Relaxed structures from a DFT study of Cr on Si's site in SiC (F-43m)

They can include metastable forms and reference structures, such as a clean host or a free molecule. Learned potentials proposed many of the starting structures, and made any amorphous part.

A periodic cell (C128CrSi127, net moment 2 μB), relaxed in DD-r2SCAN (15.3% exact exchange):
256
Lattice="-8.6886 8.6886 8.6886 8.6886 -8.6886 8.6886 8.6886 8.6886 -8.6886" pbc="T T T"
C 7.601 7.602 -7.602
Si 8.687 6.517 -6.516
Si 6.515 8.689 -6.516
C 7.599 5.434 -5.428
C 5.428 7.604 -5.429
Si 8.683 4.352 -4.336
Si 6.514 6.519 -4.342
Si 4.343 8.689 -4.344
C 3.256 3.259 -3.257
C 7.599 3.26 -3.254
C 11.952 3.258 -3.251
C 5.429 5.431 -3.257
C 9.773 5.437 -3.251
C 3.257 7.602 -3.258
C 7.601 7.604 -3.257
C 5.431 9.775 -3.26
C 3.258 11.947 -3.259
Si 4.34 2.173 -2.168
Si 8.687 2.172 -2.172
Si 13.035 2.171 -2.168
Si 2.17 4.344 -2.171
Si 6.514 4.346 -2.169
Si 10.86 4.345 -2.171
Si 4.343 6.517 -2.171
Si 8.686 6.52 -2.168
Si 2.171 8.688 -2.173
Si 6.515 8.689 -2.171
Si 4.347 10.862 -2.175
C 3.255 1.086 -1.084
C 7.601 1.086 -1.086
C 11.947 1.086 -1.084
C 1.084 3.258 -1.085
C 5.428 3.259 -1.084
C 9.773 3.258 -1.086
C 3.257 5.43 -1.086
C 7.601 5.431 -1.084
C 5.43 7.602 -1.086
C 3.264 9.775 -1.092
Si -0.001 0 0.001
Si 4.343 0.001 0.001
Si 8.688 0 0
Si 13.032 0 0.001
Si 2.17 2.172 0.002
Si 6.515 2.172 0
Si 10.86 2.172 0
Si -0.001 4.344 0.001
Si 4.343 4.344 0.001
Si 8.687 4.344 0
Si 13.031 4.343 0.001
Si 2.171 6.515 0
Si 6.515 6.517 0.001
Si 10.859 6.516 0.001
Si 4.344 8.688 0
Si 2.179 10.865 -0.008
C 3.258 -1.085 1.086
C 7.602 -1.086 1.086
C 11.944 -1.084 1.087
C 1.084 1.086 1.087
C 5.43 1.087 1.086
C 9.773 1.087 1.086
C 14.118 1.086 1.087
C -1.087 3.258 1.087
C 3.257 3.258 1.087
C 7.602 3.258 1.086
C 11.945 3.258 1.086
C 1.085 5.431 1.087
C 5.431 5.428 1.087
C 9.773 5.43 1.086
C 3.264 7.596 1.087
C 7.601 7.603 1.087
C 1.12 9.739 1.051
C 5.429 9.775 1.087
C 3.261 11.949 1.085
C 1.087 14.123 1.085
Si 4.347 -2.169 2.172
Si 8.687 -2.172 2.173
Si 13.028 -2.169 2.174
Si 2.171 0 2.172
Si 6.516 0.001 2.172
Si 10.858 0.001 2.173
Si -0.001 2.172 2.173
Si 4.343 2.172 2.173
Si 8.687 2.172 2.173
Si 13.032 2.172 2.173
Si -2.173 4.344 2.172
Si 2.171 4.344 2.173
Si 6.516 4.343 2.173
Si 10.858 4.343 2.172
Si -0.001 6.516 2.173
Si 4.347 6.513 2.174
Si 8.687 6.516 2.173
Si 2.179 8.68 2.177
Si 6.515 8.689 2.173
Cr -0.001 10.861 2.173
Si 4.343 10.861 2.173
Si 2.179 13.041 2.168
C 3.264 -3.252 3.259
C 7.601 -3.259 3.258
C 11.944 -3.257 3.259
C 1.085 -1.086 3.259
C 5.431 -1.084 3.258
C 9.773 -1.086 3.259
C -1.087 1.086 3.258
C 3.257 1.086 3.258
C 7.602 1.087 3.259
C 11.945 1.087 3.259
C -3.259 3.258 3.258
C 1.084 3.258 3.258
C 5.43 3.258 3.259
C 9.773 3.258 3.259
C -1.087 5.431 3.259
C 3.258 5.429 3.259
C 7.602 5.43 3.259
C 11.944 5.428 3.258
C 1.087 7.599 3.261
C 5.431 7.601 3.259
C -1.123 9.739 3.294
C 3.261 9.773 3.261
C 1.12 11.982 3.294
Si 4.344 -4.344 4.345
Si 13.029 -4.343 4.346
Si 2.171 -2.171 4.345
Si 6.515 -2.172 4.344
Si 10.859 -2.172 4.345
Si -0.001 0 4.345
Si 4.343 0 4.344
Si 8.687 0 4.345
Si -2.172 2.172 4.344
Si 2.17 2.172 4.344
Si 6.515 2.172 4.345
Si 10.859 2.172 4.345
Si -4.345 4.344 4.344
Si -0.001 4.344 4.345
Si 4.343 4.343 4.345
Si 8.688 4.344 4.345
Si -2.174 6.515 4.345
Si 2.173 6.514 4.346
Si 6.516 6.516 4.345
Si -4.347 8.688 4.345
Si 4.346 8.687 4.346
Si 0.003 8.68 4.353
Si -2.181 10.865 4.353
Si 2.179 10.856 4.353
C 7.601 -5.431 5.43
C 5.43 -3.258 5.431
C 9.773 -3.26 5.429
C 3.257 -1.086 5.431
C 7.601 -1.087 5.429
C 1.084 1.086 5.43
C 5.428 1.086 5.429
C 9.773 1.086 5.431
C -1.087 3.258 5.43
C 3.255 3.258 5.429
C 7.601 3.258 5.431
C -3.26 5.43 5.431
C 1.085 5.429 5.432
C 5.429 5.431 5.43
C 9.774 5.431 5.429
C -5.432 7.602 5.431
C -1.087 7.596 5.438
C 3.258 7.602 5.431
C 7.602 7.604 5.429
C -3.266 9.775 5.438
C 1.087 9.773 5.434
C 5.431 9.774 5.432
Si 8.687 -6.516 6.517
Si 6.515 -4.345 6.517
Si 4.343 -2.172 6.517
Si 8.686 -2.176 6.513
Si 2.17 0 6.517
Si 6.514 -0.002 6.514
Si -0.001 2.172 6.517
Si 4.34 2.171 6.513
Si 8.687 2.172 6.517
Si -2.172 4.344 6.517
Si 2.171 4.343 6.517
Si 6.515 4.345 6.516
Si 10.861 4.346 6.514
Si -4.345 6.517 6.517
Si 0 6.513 6.52
Si 4.343 6.516 6.517
Si 8.688 6.52 6.513
Si -6.518 8.689 6.517
Si -2.174 8.688 6.518
Si 2.173 8.687 6.52
Si 6.516 8.689 6.517
C 7.602 -7.603 7.603
C 5.431 -5.431 7.605
C 3.257 -3.258 7.604
C 7.601 -3.26 7.602
C 1.084 -1.084 7.605
C 5.429 -1.087 7.602
C 9.773 -1.093 7.596
C -1.087 1.087 7.603
C 3.256 1.086 7.602
C 7.599 1.084 7.599
C -3.258 3.259 7.602
C 1.085 3.258 7.603
C 5.423 3.258 7.596
C 9.776 3.26 7.599
C -5.431 5.431 7.602
C -1.087 5.428 7.605
C 3.256 5.431 7.603
C 7.601 5.437 7.596
C -7.603 7.604 7.602
C -3.26 7.602 7.604
C 1.085 7.601 7.604
C 5.429 7.603 7.603
Si 6.516 -6.517 8.69
Si 6.514 -2.175 8.687
Si -0.001 0.001 8.69
Si 4.34 -0.002 8.687
Si 8.683 -0.008 8.681
Si -2.173 2.172 8.689
Si 2.171 2.172 8.689
Si 6.507 2.168 8.681
Si -4.343 4.346 8.687
Si -0.001 4.343 8.69
Si 4.342 4.345 8.689
Si 8.692 4.352 8.681
Si -6.516 6.519 8.687
Si -2.172 6.517 8.689
Si 2.171 6.516 8.69
Si 6.515 6.518 8.689
C 7.566 3.294 9.74
C 5.428 -3.26 9.775
C 3.256 -1.087 9.775
C 7.599 -1.09 9.773
C 1.085 1.087 9.776
C 5.426 1.084 9.773
C -1.087 3.258 9.776
C 3.257 3.258 9.775
C -3.258 5.431 9.775
C 1.085 5.43 9.776
C 5.423 5.437 9.775
Si 4.34 -2.176 10.86
Si 2.171 0 10.861
Si 6.507 -0.008 10.857
Si -0.001 2.172 10.861
Si 4.343 2.172 10.861
Si -2.173 4.344 10.861
Si 2.171 4.344 10.861
Si 6.507 4.352 10.866
C 1.085 -1.086 11.947
C 5.422 -1.093 11.947
C -1.087 1.087 11.947
C 3.257 1.086 11.947
C -3.26 3.258 11.947
C 1.085 3.258 11.947
C 5.426 3.26 11.949
Si 2.171 -2.172 13.032
Si -0.001 0.001 13.032
Si -2.173 2.172 13.033
Si 2.171 2.172 13.033
Si -0.001 4.343 13.032
C 1.085 1.087 14.119

A periodic cell (C128CrSi127, charge +1, net moment 1 μB), relaxed in r2SCAN:
256
Lattice="-8.7133 8.7133 8.7133 8.7133 -8.7133 8.7133 8.7133 8.7133 -8.7133" pbc="T T T"
C 7.624 7.62 -7.622
Si 8.717 6.528 -6.529
Si 6.553 8.705 -6.526
C 7.624 5.445 -5.445
C 7.624 9.8 -5.442
Si 4.359 4.358 -4.359
Si 8.713 4.355 -4.355
Si 6.538 6.534 -4.356
Si 4.355 8.716 -4.355
C 3.27 3.269 -3.269
C 7.623 3.267 -3.267
C 5.446 5.449 -3.27
C 9.802 5.445 -3.266
C 3.268 7.626 -3.269
C 7.624 7.624 -3.266
C 5.445 9.803 -3.268
C 3.266 11.982 -3.266
Si 4.359 2.179 -2.179
Si 8.71 2.177 -2.179
Si 2.187 4.363 -2.185
Si 6.535 4.357 -2.179
Si 10.887 4.355 -2.177
Si 4.359 6.538 -2.18
Si 8.713 6.534 -2.176
Si 2.179 8.716 -2.179
Si 6.535 8.714 -2.177
Si 4.355 10.892 -2.176
Si 2.176 13.071 -2.176
C 3.268 1.09 -1.089
C 7.623 1.088 -1.09
C 1.096 3.271 -1.092
C 5.446 3.268 -1.09
C 9.801 3.267 -1.089
C 14.132 3.268 -1.09
C 3.27 5.448 -1.09
C 7.623 5.446 -1.089
C 11.977 5.447 -1.087
C 1.09 7.625 -1.09
C 5.446 7.625 -1.089
C 3.267 9.803 -1.089
C 1.088 11.981 -1.089
Si 0.016 -0.016 0.021
Si 4.359 -0.001 0.001
Si 8.71 -0.001 -0.001
Si 2.185 2.178 0
Si 6.534 2.178 0
Si 10.884 2.178 0
Si 4.359 4.357 -0.001
Si 8.71 4.357 0.001
Si 2.183 6.539 -0.004
Si 6.534 6.536 0
Si 0 8.715 -0.001
Si 4.357 8.714 0
Si 2.178 10.892 0
Si 0 13.068 0.001
C 3.27 -1.091 1.091
C 7.623 -1.089 1.089
C 1.096 1.086 1.093
C 5.446 1.088 1.09
C 9.801 1.09 1.089
C 14.132 1.088 1.09
C -1.063 3.268 1.09
C 3.268 3.267 1.089
C 7.623 3.268 1.09
C 11.973 3.271 1.093
C 1.092 5.447 1.088
C 5.446 5.446 1.089
C 9.799 5.448 1.091
C -1.09 7.624 1.088
C 3.267 7.624 1.089
C 7.623 7.625 1.09
C 1.088 9.802 1.089
C 5.445 9.803 1.089
C -1.09 11.981 1.089
C 3.267 11.98 1.089
C 1.09 14.158 1.09
Si 4.359 -2.181 2.18
Si 8.713 -2.177 2.177
Si 2.187 -0.006 2.185
Si 6.535 -0.001 2.179
Si 10.887 0.001 2.177
Si 0.016 2.158 2.195
Si 4.359 2.177 2.179
Si 8.71 2.179 2.179
Si 13.053 2.199 2.195
Si 2.181 4.355 2.177
Si 6.534 4.357 2.179
Si 10.882 4.363 2.185
Si 0 6.537 2.175
Si 4.356 6.534 2.177
Si 8.71 6.538 2.18
Si -2.179 8.715 2.178
Si 2.176 8.712 2.176
Si 6.534 8.714 2.177
Si -0.001 10.891 2.178
Si 4.355 10.891 2.177
Si -2.178 13.068 2.178
Si 2.179 13.068 2.179
C 3.268 -3.269 3.27
C 7.624 -3.267 3.267
C 11.981 -3.265 3.266
C 1.09 -1.091 3.269
C 5.446 -1.092 3.27
C 9.802 -1.088 3.266
C 14.157 -1.084 3.262
C 3.27 1.088 3.27
C 7.623 1.089 3.268
C 11.977 1.091 3.268
C -3.269 3.27 3.272
C 1.091 3.266 3.268
C 5.446 3.267 3.268
C 9.799 3.269 3.27
C -1.088 5.44 3.262
C 3.266 5.445 3.266
C 7.623 5.449 3.27
C -3.268 7.625 3.268
C 1.087 7.622 3.266
C 5.445 7.624 3.267
C -1.09 9.802 3.267
C 3.266 9.802 3.267
C -3.268 11.981 3.267
C 1.088 11.981 3.268
Si 8.717 -4.351 4.349
Si 4.351 8.708 4.349
Si 2.18 -2.181 4.36
Si 6.538 -2.178 4.356
Si 10.893 -2.176 4.354
Si 0.004 -0.006 4.364
Si 4.359 -0.002 4.36
Si 8.713 0.002 4.355
Si -2.179 2.178 4.363
Si 2.183 2.174 4.361
Si 6.534 2.178 4.357
Si 10.886 2.182 4.361
Si -4.362 4.362 4.364
Si 0 4.353 4.359
Si 4.356 4.355 4.355
Si 8.71 4.358 4.36
Si -2.183 6.536 4.357
Si 2.176 6.532 4.354
Si 6.53 6.534 4.356
Si -4.357 8.715 4.358
Si -0.003 8.712 4.354
Si -2.179 10.892 4.356
Si 2.173 10.888 4.353
Si 4.355 13.067 4.355
C 7.624 -5.444 5.442
C 9.803 -3.266 5.444
C 3.268 -1.091 5.448
C 7.624 -1.088 5.445
C 1.09 1.088 5.447
C 5.446 1.089 5.447
C 9.801 1.089 5.446
C -1.09 3.267 5.446
C 3.267 3.267 5.446
C 7.623 3.268 5.447
C -3.268 5.446 5.447
C 1.087 5.444 5.444
C 5.445 5.445 5.445
C 9.801 5.448 5.448
C -5.447 7.625 5.447
C -1.09 7.621 5.443
C 3.265 7.622 5.444
C -3.268 9.803 5.446
C 1.086 9.801 5.444
C 5.445 9.8 5.442
C 3.264 11.979 5.445
C 5.444 -3.273 5.451
C 7.625 7.63 5.451
Si 8.729 -6.514 6.519
Si 6.553 -4.348 6.527
Si 4.355 -2.177 6.538
Si 8.717 -2.171 6.53
Si 2.179 -0.001 6.537
Si 6.535 0.002 6.535
Si 0 2.177 6.537
Si 4.357 2.178 6.536
Si 8.712 2.179 6.536
Si -2.179 4.356 6.537
Si 2.176 4.354 6.534
Si 6.534 4.355 6.535
Si -4.357 6.536 6.537
Si -0.003 6.532 6.534
Si 4.351 6.528 6.53
Si 8.713 6.533 6.538
Si -6.532 8.715 6.537
Si -2.18 8.713 6.534
Si 2.168 8.707 6.529
Si 6.516 8.705 6.527
Si 4.34 10.871 6.519
C 7.65 -7.625 7.624
C 7.624 -3.264 7.622
C 1.088 -1.089 7.625
C 5.445 -1.09 7.625
C -1.09 1.089 7.624
C 3.267 1.089 7.625
C 7.624 1.089 7.625
C -3.268 3.267 7.624
C 1.088 3.267 7.624
C 5.445 3.268 7.625
C -5.446 5.446 7.625
C -1.09 5.445 7.624
C 3.266 5.445 7.623
C 7.624 5.446 7.625
C -7.622 7.623 7.626
C -3.268 7.624 7.624
C 1.086 7.622 7.623
C 5.445 7.62 7.622
C 3.259 9.799 7.621
Cr 6.534 -6.535 8.714
Si 4.34 -4.34 8.734
Si 8.729 -4.34 8.693
Si 2.173 -2.175 8.718
Si 6.534 -2.172 8.714
Si -0.001 0.001 8.714
Si 4.355 0.002 8.714
Si -2.179 2.178 8.713
Si 2.178 2.178 8.713
Si 6.534 2.178 8.713
Si -4.357 4.356 8.714
Si -0.001 4.356 8.713
Si 4.355 4.355 8.713
Si -6.531 6.531 8.717
Si -2.179 6.534 8.714
Si 2.173 6.531 8.709
Si 6.534 6.529 8.713
Si 4.34 8.697 8.693
C 5.445 -3.264 9.805
C 3.266 -1.088 9.804
C 1.088 1.09 9.803
C 5.445 1.089 9.803
C -1.09 3.267 9.803
C 3.267 3.268 9.802
C -3.268 5.445 9.803
C 1.088 5.446 9.802
C 5.445 5.446 9.802
C 3.264 7.623 9.801
Si 6.516 -4.348 10.9
Si 4.351 -2.171 10.897
Si 2.176 0.002 10.893
Si 0 2.179 10.89
Si 4.357 2.179 10.891
Si -2.179 4.356 10.89
Si 2.179 4.358 10.89
Si 4.355 6.533 10.889
C 3.265 -3.266 11.983
C 1.087 -1.087 11.983
C -1.09 1.09 11.981
C 3.267 1.089 11.981
C -3.268 3.267 11.981
C 1.09 3.268 11.98
Si 2.176 -2.176 13.073
Si 0 0.003 13.068
Si -2.179 2.178 13.064
Si 2.183 2.182 13.066
C 1.091 1.091 14.159

A periodic cell (C128CrSi127, net moment 2 μB), relaxed in r2SCAN:
256
Lattice="-8.7133 8.7133 8.7133 8.7133 -8.7133 8.7133 8.7133 8.7133 -8.7133" pbc="T T T"
C 7.623 7.624 -7.624
Si 8.712 6.535 -6.535
Si 6.534 8.713 -6.534
C 7.621 5.449 -5.443
C 5.444 7.626 -5.445
Si 6.532 6.538 -4.355
Si 4.355 8.714 -4.356
Si 8.707 4.364 -4.349
C 3.265 3.268 -3.266
C 7.621 3.269 -3.263
C 11.986 3.267 -3.26
C 5.444 5.446 -3.266
C 9.801 5.452 -3.26
C 3.266 7.624 -3.268
C 7.623 7.626 -3.266
C 5.447 9.803 -3.269
C 3.267 11.981 -3.268
Si 4.352 2.179 -2.174
Si 8.712 2.178 -2.178
Si 13.072 2.177 -2.174
Si 2.176 4.357 -2.178
Si 6.532 4.358 -2.175
Si 10.891 4.357 -2.177
Si 4.355 6.535 -2.177
Si 8.711 6.539 -2.174
Si 2.178 8.713 -2.179
Si 6.534 8.714 -2.178
Si 4.359 10.893 -2.181
C 3.264 1.09 -1.087
C 7.623 1.089 -1.089
C 11.981 1.089 -1.087
C 1.087 3.268 -1.088
C 5.444 3.268 -1.087
C 9.801 3.267 -1.089
C 3.266 5.445 -1.089
C 7.623 5.447 -1.087
C 5.445 7.624 -1.089
C 3.273 9.803 -1.095
Si -0.001 0 0.001
Si 4.356 0.001 0
Si 8.712 0 0
Si 13.069 0 0.001
Si 2.176 2.179 0.002
Si 6.534 2.179 0
Si 10.89 2.178 0
Si -0.001 4.357 0.001
Si 4.355 4.357 0.001
Si 8.712 4.357 0
Si 13.069 4.356 0.001
Si 2.178 6.534 0
Si 6.534 6.535 0.001
Si 10.89 6.535 0.001
Si 4.357 8.713 0
Si 2.185 10.896 -0.007
C 3.267 -1.088 1.089
C 7.623 -1.089 1.09
C 11.978 -1.087 1.09
C 1.088 1.089 1.09
C 5.445 1.09 1.09
C 9.801 1.09 1.089
C 14.158 1.089 1.09
C -1.09 3.268 1.09
C 3.266 3.268 1.09
C 7.623 3.267 1.089
C 11.979 3.267 1.09
C 1.088 5.446 1.09
C 5.447 5.444 1.09
C 9.801 5.445 1.09
C 3.273 7.617 1.09
C 7.623 7.625 1.09
C 1.124 9.767 1.054
C 5.444 9.803 1.09
C 3.27 11.983 1.088
C 1.09 14.163 1.088
Si 4.359 -2.175 2.178
Si 8.712 -2.178 2.179
Si 13.065 -2.175 2.18
Si 2.177 0 2.179
Si 6.535 0.001 2.179
Si 10.889 0.001 2.179
Si -0.001 2.178 2.179
Si 4.355 2.178 2.179
Si 8.712 2.178 2.179
Si 13.069 2.178 2.179
Si -2.179 4.357 2.179
Si 2.177 4.357 2.179
Si 6.535 4.356 2.179
Si 10.889 4.356 2.179
Si -0.001 6.535 2.179
Si 4.359 6.531 2.18
Si 8.712 6.535 2.179
Si 2.185 8.706 2.184
Si 6.534 8.713 2.179
Cr -0.001 10.892 2.179
Si 4.356 10.892 2.179
Si 2.185 13.078 2.174
C 3.273 -3.261 3.268
C 7.623 -3.268 3.267
C 11.978 -3.266 3.268
C 1.088 -1.089 3.268
C 5.447 -1.087 3.268
C 9.801 -1.089 3.268
C -1.09 1.089 3.268
C 3.266 1.089 3.267
C 7.623 1.09 3.268
C 11.979 1.09 3.268
C -3.268 3.268 3.267
C 1.087 3.268 3.267
C 5.445 3.267 3.268
C 9.801 3.267 3.268
C -1.09 5.446 3.268
C 3.267 5.444 3.268
C 7.623 5.445 3.268
C 11.978 5.444 3.268
C 1.09 7.621 3.27
C 5.446 7.623 3.268
C -1.126 9.767 3.304
C 3.27 9.801 3.27
C 1.124 12.017 3.304
Si 4.357 -4.356 4.358
Si 13.066 -4.355 4.359
Si 2.178 -2.177 4.358
Si 6.534 -2.179 4.356
Si 10.89 -2.178 4.357
Si -0.001 0 4.357
Si 4.355 0 4.356
Si 8.712 0 4.357
Si -2.178 2.179 4.356
Si 2.176 2.178 4.356
Si 6.534 2.178 4.357
Si 10.89 2.179 4.357
Si -4.358 4.357 4.356
Si -0.001 4.357 4.357
Si 4.356 4.356 4.357
Si 8.712 4.357 4.357
Si -2.18 6.534 4.358
Si 2.179 6.532 4.359
Si 6.535 6.535 4.357
Si -4.359 8.713 4.358
Si 0.004 8.706 4.365
Si 4.358 8.712 4.359
Si -2.187 10.896 4.365
Si 2.185 10.887 4.365
C 7.623 -5.446 5.446
C 5.445 -3.267 5.446
C 9.801 -3.269 5.444
C 3.267 -1.089 5.446
C 7.623 -1.09 5.445
C 1.088 1.089 5.446
C 5.444 1.089 5.445
C 9.801 1.089 5.447
C -1.09 3.268 5.446
C 3.264 3.267 5.444
C 7.623 3.267 5.447
C -3.269 5.445 5.446
C 1.088 5.444 5.447
C 5.444 5.446 5.446
C 9.802 5.447 5.445
C -5.447 7.624 5.446
C 3.267 7.624 5.447
C 7.623 7.626 5.444
C 1.09 9.801 5.45
C 5.446 9.802 5.447
C -1.09 7.617 5.453
C -3.275 9.803 5.453
Si 8.712 -6.535 6.535
Si 6.534 -4.358 6.535
Si 4.355 -2.179 6.535
Si 8.711 -2.182 6.532
Si 2.176 0 6.535
Si 6.532 -0.002 6.533
Si -0.001 2.178 6.535
Si 4.352 2.177 6.532
Si 8.712 2.178 6.535
Si -2.179 4.357 6.535
Si 2.177 4.356 6.536
Si 6.533 4.357 6.534
Si 10.892 4.358 6.533
Si -4.357 6.535 6.535
Si 0 6.531 6.539
Si 4.356 6.535 6.536
Si 8.713 6.539 6.532
Si -6.536 8.714 6.535
Si -2.18 8.713 6.537
Si 2.179 8.712 6.538
Si 6.535 8.713 6.536
C 7.623 -7.624 7.625
C 5.447 -5.446 7.627
C 3.266 -3.267 7.625
C 7.623 -3.269 7.624
C 1.088 -1.087 7.627
C 5.444 -1.09 7.624
C 9.801 -1.096 7.618
C -1.09 1.09 7.625
C 3.265 1.089 7.624
C 7.621 1.087 7.621
C -3.267 3.268 7.624
C 1.088 3.267 7.625
C 5.438 3.267 7.618
C 9.803 3.269 7.621
C -5.446 5.446 7.624
C -1.09 5.444 7.627
C 3.266 5.446 7.624
C 7.623 5.452 7.618
C -7.625 7.626 7.624
C -3.269 7.624 7.625
C 1.088 7.623 7.626
C 5.445 7.625 7.625
Si 6.535 -6.535 8.715
Si 6.532 -2.181 8.712
Si -0.001 0.001 8.715
Si 4.353 -0.002 8.712
Si 8.707 -0.008 8.706
Si -2.18 2.179 8.714
Si 2.177 2.178 8.714
Si 6.526 2.174 8.706
Si -4.355 4.358 8.712
Si -0.001 4.355 8.715
Si 4.354 4.357 8.713
Si 8.717 4.364 8.706
Si -6.535 6.538 8.712
Si -2.179 6.535 8.714
Si 2.177 6.535 8.715
Si 6.533 6.536 8.713
C 5.444 -3.269 9.803
C 3.265 -1.09 9.803
C 7.621 -1.093 9.801
C 1.088 1.09 9.803
C 5.441 1.087 9.801
C -1.091 3.267 9.803
C 3.267 3.267 9.803
C 7.587 3.303 9.767
C -3.267 5.447 9.803
C 1.088 5.445 9.803
C 5.438 5.452 9.803
Si 4.352 -2.182 10.891
Si 2.177 0 10.892
Si 6.526 -0.008 10.887
Si -0.001 2.178 10.892
Si 4.355 2.178 10.892
Si -2.18 4.357 10.892
Si 2.177 4.357 10.892
Si 6.526 4.364 10.897
C 1.088 -1.089 11.981
C 5.438 -1.096 11.981
C -1.091 1.09 11.981
C 3.267 1.089 11.981
C -3.269 3.267 11.981
C 1.088 3.267 11.981
C 5.441 3.269 11.983
Si 2.177 -2.178 13.07
Si -0.001 0.001 13.069
Si -2.18 2.178 13.07
Si 2.177 2.179 13.07
Si -0.001 4.356 13.069
C 1.088 1.09 14.159
